Relaxed crystal structures

NaSr15Ir8Ta8O48 (P1), relaxed in r2SCAN:
{"group": "P1", "cell": {"a": 11.285, "b": 11.209, "c": 11.243, "alpha": 60.07, "beta": 59.84, "gamma": 89.93}, "sites": [["Na", "1a", 0.3739, 0.3804, 0.2504], ["Sr", "1a", 0.8758, 0.3845, 0.2461], ["Sr", "1a", 0.3725, 0.8801, 0.2525], ["Sr", "1a", 0.8746, 0.8821, 0.2492], ["Sr", "1a", 0.1277, 0.1197, 0.7469], ["Sr", "1a", 0.6254, 0.1178, 0.7508], ["Sr", "1a", 0.1253, 0.617, 0.7511], ["Sr", "1a", 0.6232, 0.6152, 0.7551], ["Sr", "1a", 0.1277, 0.134, 0.2511], ["Sr", "1a", 0.6242, 0.133, 0.2508], ["Sr", "1a", 0.1281, 0.6295, 0.2508], ["Sr", "1a", 0.6231, 0.6294, 0.2507], ["Sr", "1a", 0.3724, 0.3703, 0.7491], ["Sr", "1a", 0.8766, 0.3702, 0.7489], ["Sr", "1a", 0.3726, 0.866, 0.7495], ["Sr", "1a", 0.8751, 0.8673, 0.7493], ["Ir", "1a", 0, 0.2501, 0.0003], ["Ir", "1a", 0.4997, 0.25, 0.0003], ["Ir", "1a", 0.0003, 0.7499, 0], ["Ir", "1a", 0.5, 0.7506, -0.0006], ["Ir", "1a", 0.0004, 0.2501, 0.5001], ["Ir", "1a", 0.5001, 0.2504, 0.4993], ["Ir", "1a", -0.0008, 0.7495, 0.5009], ["Ir", "1a", 0.4997, 0.7501, 0.4997], ["Ta", "1a", 0.2498, 0.0001, 0], ["Ta", "1a", 0.75, 0, 0.0001], ["Ta", "1a", 0.2518, 0.4988, 0.0029], ["Ta", "1a", 0.7452, 0.4987, 0.0033], ["Ta", "1a", 0.251, 0.0038, 0.4974], ["Ta", "1a", 0.7501, 0.0002, 0.4997], ["Ta", "1a", 0.2514, 0.4986, 0.497], ["Ta", "1a", 0.7499, 0.5001, 0.5], ["O", "1a", 0.3983, 0.1149, 0.2536], ["O", "1a", 0.8979, 0.1185, 0.2541], ["O", "1a", 0.3954, 0.6217, 0.2531], ["O", "1a", 0.8991, 0.6196, 0.2542], ["O", "1a", 0.1039, 0.3814, 0.7461], ["O", "1a", 0.6008, 0.3812, 0.746], ["O", "1a", 0.1023, 0.8814, 0.7457], ["O", "1a", 0.6027, 0.8822, 0.7455], ["O", "1a", 0.1004, 0.3789, 0.2469], ["O", "1a", 0.6006, 0.3764, 0.2464], ["O", "1a", 0.102, 0.8756, 0.2462], ["O", "1a", 0.6025, 0.8777, 0.2458], ["O", "1a", 0.3983, 0.1244, 0.7539], ["O", "1a", 0.8978, 0.122, 0.7541], ["O", "1a", 0.3972, 0.6213, 0.7539], ["O", "1a", 0.8975, 0.6232, 0.755], ["O", "1a", 0.3493, 0.1218, 0.025], ["O", "1a", 0.8504, 0.1228, 0.0232], ["O", "1a", 0.3519, 0.6282, 0.017], ["O", "1a", 0.8495, 0.6207, 0.0259], ["O", "1a", 0.1491, 0.3764, 0.979], ["O", "1a", 0.6519, 0.3786, 0.9726], ["O", "1a", 0.1503, 0.8788, 0.9749], ["O", "1a", 0.6493, 0.8772, 0.9773], ["O", "1a", 0.1519, 0.1483, 0.4723], ["O", "1a", 0.6522, 0.1484, 0.4713], ["O", "1a", 0.1501, 0.6464, 0.4743], ["O", "1a", 0.6515, 0.6478, 0.4716], ["O", "1a", 0.3499, 0.3533, 0.5293], ["O", "1a", 0.8479, 0.3519, 0.5286], ["O", "1a", 0.3475, 0.852, 0.5282], ["O", "1a", 0.8475, 0.8517, 0.5279], ["O", "1a", 0.1241, 0.3969, 0.4823], ["O", "1a", 0.6297, 0.3998, 0.4745], ["O", "1a", 0.1277, 0.8994, 0.4767], ["O", "1a", 0.6281, 0.8992, 0.4766], ["O", "1a", 0.372, 0.0987, 0.5258], ["O", "1a", 0.8725, 0.1012, 0.5225], ["O", "1a", 0.372, 0.6023, 0.5214], ["O", "1a", 0.8702, 0.6005, 0.525], ["O", "1a", 0.3699, 0.3737, 0.0279], ["O", "1a", 0.8684, 0.3732, 0.0277], ["O", "1a", 0.3697, 0.8741, 0.0268], ["O", "1a", 0.8694, 0.8735, 0.0274], ["O", "1a", 0.13, 0.1261, 0.9731], ["O", "1a", 0.6308, 0.1267, 0.9719], ["O", "1a", 0.1305, 0.6258, 0.9726], ["O", "1a", 0.634, 0.6311, 0.969]]}

Y4Ir3TaO14 (R-3m), relaxed in r2SCAN:
{"group": "R-3m", "cell": {"a": 7.137, "c": 18.066}, "sites": [["Ta", "3a", 0, 0, 0], ["Ir", "9d", 0.5, 0, 0.5], ["Y", "3b", 0, 0, 0.5], ["Y", "9e", 0.5, 0, 0], ["O", "6c", 0, 0, 0.3758], ["O", "18h", 0.8617, 0.1383, 0.0553], ["O", "18h", 0.1405, 0.8595, 0.1997]]}

Sr4HfIr2TaO12 (P-1), relaxed in r2SCAN:
{"group": "P-1", "cell": {"a": 5.661, "b": 5.635, "c": 8.01, "alpha": 90.27, "beta": 90.02, "gamma": 89.98}, "sites": [["Sr", "2i", 0.9985, 0.0158, 0.249], ["Sr", "2i", 0.5019, 0.5159, 0.2505], ["Ir", "1c", 0, 0.5, 0], ["Ir", "1f", 0.5, 0, 0.5], ["Ta", "1d", 0.5, 0, 0], ["Hf", "1g", 0, 0.5, 0.5], ["O", "2i", 0.051, 0.4913, 0.2483], ["O", "2i", 0.4543, 0.9983, 0.2464], ["O", "2i", 0.7285, 0.2635, 0.0229], ["O", "2i", 0.7624, 0.7709, 0.0245], ["O", "2i", 0.7146, 0.2783, 0.4757], ["O", "2i", 0.7781, 0.7853, 0.473]]}

NaSr15Ir8Ta8O48 (I-4), relaxed in r2SCAN:
{"group": "I-4", "cell": {"a": 11.221, "c": 15.964}, "sites": [["Na", "2a", 0, 0, 0], ["Sr", "2b", 0, 0, 0.5], ["Sr", "2c", 0, 0.5, 0.25], ["Sr", "2d", 0, 0.5, 0.75], ["Sr", "4e", 0, 0, 0.2477], ["Sr", "4f", 0, 0.5, -0.0021], ["Sr", "8g", 0.2481, 0.2479, -0.0044], ["Sr", "8g", 0.2518, 0.2487, 0.2456], ["Ir", "8g", -0.0001, 0.2498, 0.1248], ["Ir", "8g", 0.0003, 0.2502, 0.6251], ["Ta", "8g", 0.2469, -0.0001, 0.1235], ["Ta", "8g", 0.2499, 0, 0.625], ["O", "8g", -0.0011, 0.2355, 0.2518], ["O", "8g", -0.0003, 0.2675, 0.9985], ["O", "8g", 0.1101, 0.394, 0.1323], ["O", "8g", 0.8553, 0.3593, 0.1319], ["O", "8g", 0.8898, 0.1065, 0.1166], ["O", "8g", 0.1456, 0.1425, 0.12], ["O", "8g", 0.0007, 0.2353, 0.7521], ["O", "8g", 0.0007, 0.264, 0.4982], ["O", "8g", 0.1109, 0.3938, 0.6325], ["O", "8g", 0.8557, 0.36, 0.6315], ["O", "8g", 0.8898, 0.1063, 0.6181], ["O", "8g", 0.1444, 0.1403, 0.6178]]}
